Relaxed surfaces of Sn4MoO11 (P-1)

Miller indices refer to the conventional cell with roughly a = 14.5 Å, b = 4.8 Å, c = 5.6 Å, alpha = 90.4°, beta = 83.0°, gamma = 81.2°. A slab's termination, or an adsorbate's site, needn't be the most stable one. Unless it was free, the lattice is the bulk crystal's, which may come from another functional.

A (100) slab (2 Mo, 22 O and 8 Sn atoms), relaxed in r2SCAN:
32
Lattice="4.8106 0 0 -0.0439 5.628 0 0 0 28.4969" pbc="T T F"
O 3.073 5.228 7.387
O 0.779 4.065 8.232
O 1.132 1.225 8.311
Mo 2.024 5.346 8.693
Sn 4.597 2.57 9.101
O 3.549 0.912 9.728
O 3.063 3.747 9.697
O 1.233 5.209 10.743
O 0.657 2.411 10.883
Sn 4.571 0.703 11.574
Sn 2.162 3.592 11.592
O 3.087 1.905 12.382
O 3.662 4.692 12.392
O 0.691 0.63 13.433
O 1.283 3.459 13.464
Sn 2.193 1.783 14.248
Sn 4.577 4.597 14.248
O 3.104 0.106 15.033
O 3.695 2.936 15.064
O 1.3 1.661 16.114
O 0.681 4.502 16.105
Sn 4.626 2.862 16.922
Sn 2.181 5.602 16.904
O 3.73 1.154 17.614
O 3.109 3.984 17.754
O 0.838 2.654 18.769
O 1.28 5.447 18.8
Sn 4.6 0.995 19.396
Mo 2.319 3.847 19.804
O 3.254 2.34 20.186
O 3.564 5.129 20.265
O 1.27 3.966 21.11
